Relaxed structures: Fm-3m MgO(100) on F-43m TbNiSb(110)

10 cells of MgO(100) on 3 of TbNiSb(110), with [01-3] along [001]; the film is strained by +1.2% and −4.5% in the plane and +1.2% along its normal. The learned potential PET-MAD placed the film on the substrate, for up to three pairs of terminations. DFT then relaxed up to 6 Å on each side of the interface, with the rest of the substrate held and the rest of the film rigid, and the same atoms of each slab alone.

The interface (90 Mg, 30 Ni, 90 O, 30 Sb and 30 Tb atoms), relaxed in r2SCAN+rVV10:
270
Lattice="0 6.3159 0 -13.398 0 0 0 0 53.76" pbc="T T F"
Sb -11.165 0.065 6.825
Sb -6.699 0.065 6.825
Sb -2.233 0.065 6.825
Tb -11.168 3.202 6.886
Tb -6.702 3.202 6.886
Tb -2.236 3.202 6.886
Ni -8.935 1.513 7.077
Ni -4.47 1.513 7.077
Ni -0.004 1.513 7.077
Sb -8.934 3.17 9.111
Sb -4.468 3.17 9.111
Sb -0.002 3.17 9.111
Ni -11.165 4.714 9.127
Ni -6.699 4.714 9.127
Ni -2.233 4.714 9.127
Tb -8.931 6.309 9.134
Tb -4.465 6.309 9.134
Tb 0.001 6.309 9.134
Sb -11.165 0 11.359
Sb -6.699 0 11.359
Sb -2.233 0 11.359
Ni -8.932 1.579 11.359
Ni -4.466 1.579 11.359
Ni 0 1.579 11.359
Tb -11.165 3.158 11.359
Tb -6.699 3.158 11.359
Tb -2.233 3.158 11.359
Tb -8.932 0 13.592
Tb -4.466 0 13.592
Tb 0 0 13.592
Sb -8.932 3.158 13.592
Sb -4.466 3.158 13.592
Sb 0 3.158 13.592
Ni -11.165 4.737 13.592
Ni -6.699 4.737 13.592
Ni -2.233 4.737 13.592
Sb -11.165 0 15.825
Sb -6.699 0 15.825
Sb -2.233 0 15.825
Ni -8.932 1.579 15.825
Ni -4.466 1.579 15.825
Ni 0 1.579 15.825
Tb -11.165 3.158 15.825
Tb -6.699 3.158 15.825
Tb -2.233 3.158 15.825
Tb -8.932 0 18.058
Tb -4.466 0 18.058
Tb 0 0 18.058
Sb -8.932 3.158 18.058
Sb -4.466 3.158 18.058
Sb 0 3.158 18.058
Ni -11.165 4.737 18.058
Ni -6.699 4.737 18.058
Ni -2.233 4.737 18.058
Sb -11.165 0 20.291
Sb -6.699 0 20.291
Sb -2.233 0 20.291
Ni -8.932 1.579 20.291
Ni -4.466 1.579 20.291
Ni 0 1.579 20.291
Tb -11.165 3.158 20.291
Tb -6.699 3.158 20.291
Tb -2.233 3.158 20.291
Sb -13.391 3.136 22.501
Sb -8.928 3.156 22.513
Sb -4.478 3.155 22.502
Ni -11.157 4.743 22.505
Ni -2.235 4.746 22.491
Ni -6.706 4.752 22.509
Tb -13.385 6.292 22.518
Tb -8.937 6.315 22.546
Tb -4.474 6.307 22.536
Ni -13.387 1.501 24.735
Ni -4.472 1.534 24.746
Ni -8.944 1.563 24.75
Tb -2.229 3.135 24.685
Tb -11.173 3.162 24.719
Sb -11.184 0.027 24.813
Sb -2.189 0.018 24.752
Sb -6.728 0.067 24.823
Tb -6.697 3.205 24.757
Ni -2.233 4.666 26.704
Ni -11.173 4.69 26.83
Ni -6.682 4.781 26.832
Sb -0.036 3.058 26.914
Sb -4.441 3.246 26.941
Sb -8.932 3.301 26.923
Tb -4.396 0.091 26.952
Tb -9.022 0.153 27.151
Tb -0.008 6.138 27.163
O -9.271 0.521 29.482
O -13.377 5.739 29.498
Mg -9.982 2.508 29.783
Mg -12.678 3.733 29.8
O -2.674 0.596 29.903
Mg -3.333 2.507 29.886
Mg -5.977 3.728 29.892
Mg -2.025 5.008 29.9
Mg -11.322 6.279 29.905
Mg -7.279 1.226 29.997
Mg -0.646 1.31 29.966
O -11.966 1.842 29.982
O -5.323 1.816 30.041
O -1.315 3.163 30.047
O -10.684 4.4 29.976
Mg -8.631 4.941 29.991
O -6.652 5.634 29.971
O -7.976 3.079 30.078
O -3.998 4.408 30.052
Mg -4.667 6.265 30.166
Mg -11.997 1.874 32.042
Mg -2.627 0.606 32.103
O -7.355 1.19 32.118
O -0.611 1.211 32.064
Mg -5.315 1.872 32.127
O -9.996 2.46 32.088
O -3.3 2.482 32.127
Mg -7.997 3.105 32.104
Mg -1.297 3.139 32.077
O -5.991 3.748 32.146
O -12.688 3.781 32.068
Mg -10.685 4.363 32.051
Mg -3.972 4.365 32.12
O -8.685 5.032 32.089
O -1.94 5.048 32.096
Mg -6.666 5.622 32.129
O -11.34 6.276 32.053
Mg -9.344 0.593 32.193
Mg -13.351 5.648 32.16
O -4.647 6.277 32.169
O -9.347 0.588 34.246
O -2.622 0.596 34.239
Mg -7.321 1.223 34.242
Mg -0.623 1.234 34.227
O -12.015 1.855 34.215
O -5.321 1.854 34.247
Mg -10.013 2.492 34.228
Mg -3.3 2.487 34.231
O -8.007 3.114 34.234
O -1.285 3.124 34.223
Mg -12.681 3.747 34.22
Mg -5.985 3.75 34.237
O -10.679 4.383 34.219
O -3.967 4.382 34.244
Mg -8.671 5.004 34.239
Mg -1.967 5.016 34.232
O -6.667 5.641 34.246
O -13.345 5.651 34.233
Mg -11.349 6.277 34.233
Mg -4.642 6.277 34.242
Mg -9.335 0.593 36.356
Mg -2.636 0.593 36.356
O -7.325 1.224 36.356
O -0.626 1.224 36.356
Mg -12.015 1.856 36.356
Mg -5.316 1.856 36.356
O -10.005 2.487 36.356
O -3.306 2.487 36.356
Mg -7.995 3.119 36.356
Mg -1.296 3.119 36.356
O -12.685 3.751 36.356
O -5.986 3.751 36.356
Mg -10.675 4.382 36.356
Mg -3.976 4.382 36.356
O -8.665 5.014 36.356
O -1.966 5.014 36.356
Mg -13.354 5.646 36.356
Mg -6.655 5.646 36.356
O -11.345 6.277 36.356
O -4.646 6.277 36.356
O -9.335 0.593 38.473
O -2.636 0.593 38.473
Mg -7.325 1.224 38.473
Mg -0.626 1.224 38.473
O -12.015 1.856 38.473
O -5.316 1.856 38.473
Mg -10.005 2.487 38.473
Mg -3.306 2.487 38.473
O -7.995 3.119 38.473
O -1.296 3.119 38.473
Mg -12.685 3.751 38.473
Mg -5.986 3.751 38.473
O -10.675 4.382 38.473
O -3.976 4.382 38.473
Mg -8.665 5.014 38.473
Mg -1.966 5.014 38.473
O -13.354 5.646 38.473
O -6.655 5.646 38.473
Mg -11.345 6.277 38.473
Mg -4.646 6.277 38.473
Mg -9.335 0.593 40.591
Mg -2.636 0.593 40.591
O -7.325 1.224 40.591
O -0.626 1.224 40.591
Mg -12.015 1.856 40.591
Mg -5.316 1.856 40.591
O -10.005 2.487 40.591
O -3.306 2.487 40.591
Mg -7.995 3.119 40.591
Mg -1.296 3.119 40.591
O -12.685 3.751 40.591
O -5.986 3.751 40.591
Mg -10.675 4.382 40.591
Mg -3.976 4.382 40.591
O -8.665 5.014 40.591
O -1.966 5.014 40.591
Mg -13.354 5.646 40.591
Mg -6.655 5.646 40.591
O -11.345 6.277 40.591
O -4.646 6.277 40.591
O -9.336 0.592 42.692
O -2.637 0.592 42.692
Mg -7.327 1.224 42.711
Mg -0.627 1.224 42.711
O -12.016 1.856 42.692
O -5.317 1.856 42.692
Mg -10.006 2.487 42.711
Mg -3.307 2.487 42.711
O -7.997 3.119 42.692
O -1.298 3.119 42.692
Mg -12.686 3.75 42.711
Mg -5.987 3.75 42.711
O -10.676 4.382 42.692
O -3.977 4.382 42.692
Mg -8.666 5.013 42.711
Mg -1.967 5.013 42.711
O -13.356 5.645 42.692
O -6.657 5.645 42.692
Mg -11.346 6.277 42.711
Mg -4.647 6.277 42.711
Mg -9.335 0.593 44.823
Mg -2.636 0.593 44.823
O -7.327 1.224 44.805
O -0.628 1.224 44.805
Mg -12.015 1.856 44.823
Mg -5.316 1.856 44.823
O -10.007 2.487 44.805
O -3.308 2.487 44.805
Mg -7.995 3.119 44.823
Mg -1.296 3.119 44.823
O -12.686 3.751 44.805
O -5.987 3.751 44.805
Mg -10.675 4.383 44.823
Mg -3.976 4.383 44.823
O -8.667 5.014 44.805
O -1.968 5.014 44.805
Mg -13.354 5.646 44.823
Mg -6.655 5.646 44.823
O -11.347 6.277 44.805
O -4.647 6.277 44.805
O -9.335 0.593 46.945
O -2.636 0.593 46.945
Mg -7.325 1.225 46.933
Mg -0.626 1.225 46.933
O -12.015 1.856 46.945
O -5.316 1.856 46.945
Mg -10.005 2.488 46.933
Mg -3.306 2.488 46.933
O -7.996 3.119 46.945
O -1.297 3.119 46.945
Mg -12.685 3.751 46.933
Mg -5.986 3.751 46.933
O -10.675 4.383 46.945
O -3.976 4.383 46.945
Mg -8.665 5.014 46.933
Mg -1.966 5.014 46.933
O -13.355 5.646 46.945
O -6.656 5.646 46.945
Mg -11.345 6.277 46.933
Mg -4.646 6.277 46.933

The strained slab of Fm-3m MgO(100) alone (90 Mg and 90 O atoms), relaxed in r2SCAN+rVV10:
180
Lattice="0 6.3159 0 -13.398 0 0 0 0 30.24" pbc="T T F"
O -9.336 0.594 6.612
O -2.637 0.594 6.612
O -12.015 1.857 6.612
O -5.316 1.857 6.612
O -7.996 3.12 6.612
O -1.297 3.12 6.612
O -10.675 4.383 6.612
O -3.976 4.383 6.612
O -13.355 5.647 6.612
O -6.656 5.647 6.612
Mg -7.326 1.225 6.651
Mg -0.627 1.225 6.651
Mg -10.005 2.489 6.651
Mg -3.307 2.489 6.651
Mg -12.685 3.752 6.651
Mg -5.986 3.752 6.651
Mg -8.666 5.015 6.651
Mg -1.967 5.015 6.651
Mg -11.345 6.278 6.651
Mg -4.646 6.278 6.651
Mg -9.336 0.594 8.754
Mg -2.637 0.594 8.754
O -7.326 1.225 8.76
O -0.627 1.225 8.76
Mg -12.015 1.857 8.754
Mg -5.316 1.857 8.754
O -10.005 2.489 8.76
O -3.307 2.489 8.76
Mg -7.996 3.12 8.754
Mg -1.297 3.12 8.754
O -12.685 3.752 8.76
O -5.986 3.752 8.76
Mg -10.675 4.383 8.754
Mg -3.976 4.383 8.754
O -8.666 5.015 8.76
O -1.967 5.015 8.76
Mg -13.355 5.647 8.754
Mg -6.656 5.647 8.754
O -11.345 6.278 8.76
O -4.646 6.278 8.76
O -9.335 0.594 10.88
O -2.636 0.594 10.88
Mg -7.326 1.225 10.881
Mg -0.627 1.225 10.881
O -12.015 1.857 10.88
O -5.316 1.857 10.88
Mg -10.005 2.489 10.881
Mg -3.306 2.489 10.881
O -7.996 3.12 10.88
O -1.297 3.12 10.88
Mg -12.685 3.752 10.881
Mg -5.986 3.752 10.881
O -10.675 4.383 10.88
O -3.976 4.383 10.88
Mg -8.666 5.015 10.881
Mg -1.967 5.015 10.881
O -13.355 5.646 10.88
O -6.656 5.646 10.88
Mg -11.345 6.278 10.881
Mg -4.646 6.278 10.881
Mg -9.335 0.594 13.003
Mg -2.636 0.594 13.003
O -7.326 1.225 13.003
O -0.627 1.225 13.003
Mg -12.015 1.857 13.003
Mg -5.316 1.857 13.003
O -10.005 2.489 13.003
O -3.306 2.489 13.003
Mg -7.996 3.12 13.003
Mg -1.297 3.12 13.003
O -12.685 3.752 13.003
O -5.986 3.752 13.003
Mg -10.675 4.383 13.003
Mg -3.976 4.383 13.003
O -8.666 5.015 13.003
O -1.967 5.015 13.003
Mg -13.355 5.646 13.003
Mg -6.656 5.646 13.003
O -11.345 6.278 13.003
O -4.646 6.278 13.003
O -9.335 0.594 15.12
O -2.636 0.594 15.12
Mg -7.326 1.225 15.12
Mg -0.627 1.225 15.12
O -12.015 1.857 15.12
O -5.316 1.857 15.12
Mg -10.005 2.489 15.12
Mg -3.306 2.489 15.12
O -7.996 3.12 15.12
O -1.297 3.12 15.12
Mg -12.685 3.752 15.12
Mg -5.986 3.752 15.12
O -10.675 4.383 15.12
O -3.976 4.383 15.12
Mg -8.666 5.015 15.12
Mg -1.967 5.015 15.12
O -13.355 5.646 15.12
O -6.656 5.646 15.12
Mg -11.345 6.278 15.12
Mg -4.646 6.278 15.12
Mg -9.335 0.594 17.238
Mg -2.636 0.594 17.238
O -7.326 1.225 17.238
O -0.627 1.225 17.238
Mg -12.015 1.857 17.238
Mg -5.316 1.857 17.238
O -10.005 2.489 17.238
O -3.306 2.489 17.238
Mg -7.996 3.12 17.238
Mg -1.297 3.12 17.238
O -12.685 3.752 17.238
O -5.986 3.752 17.238
Mg -10.675 4.383 17.238
Mg -3.976 4.383 17.238
O -8.666 5.015 17.238
O -1.967 5.015 17.238
Mg -13.355 5.646 17.238
Mg -6.656 5.646 17.238
O -11.345 6.278 17.238
O -4.646 6.278 17.238
O -9.337 0.593 19.339
O -2.638 0.593 19.339
O -12.016 1.857 19.339
O -5.317 1.857 19.339
O -7.997 3.12 19.339
O -1.298 3.12 19.339
O -10.677 4.383 19.339
O -3.978 4.383 19.339
O -13.356 5.646 19.339
O -6.657 5.646 19.339
Mg -7.327 1.225 19.357
Mg -0.628 1.225 19.357
Mg -10.007 2.488 19.357
Mg -3.308 2.488 19.357
Mg -12.686 3.751 19.357
Mg -5.987 3.751 19.357
Mg -8.667 5.014 19.357
Mg -1.968 5.014 19.357
Mg -11.346 6.277 19.357
Mg -4.647 6.277 19.357
Mg -9.335 0.594 21.47
Mg -2.636 0.594 21.47
O -7.327 1.225 21.452
O -0.628 1.225 21.452
Mg -12.015 1.857 21.47
Mg -5.316 1.857 21.47
O -10.007 2.488 21.452
O -3.308 2.488 21.452
Mg -7.996 3.12 21.47
Mg -1.297 3.12 21.47
O -12.687 3.752 21.452
O -5.988 3.752 21.452
Mg -10.675 4.383 21.47
Mg -3.976 4.383 21.47
O -8.667 5.015 21.452
O -1.968 5.015 21.452
Mg -13.355 5.647 21.47
Mg -6.656 5.647 21.47
O -11.347 6.278 21.452
O -4.648 6.278 21.452
O -9.336 0.594 23.592
O -2.637 0.594 23.592
Mg -7.326 1.226 23.58
Mg -0.627 1.226 23.58
O -12.015 1.857 23.592
O -5.316 1.857 23.592
Mg -10.005 2.489 23.58
Mg -3.306 2.489 23.58
O -7.996 3.12 23.592
O -1.297 3.12 23.592
Mg -12.685 3.752 23.58
Mg -5.986 3.752 23.58
O -10.676 4.384 23.592
O -3.977 4.384 23.592
Mg -8.666 5.015 23.58
Mg -1.967 5.015 23.58
O -13.355 5.647 23.592
O -6.656 5.647 23.592
Mg -11.345 6.278 23.58
Mg -4.646 6.278 23.58
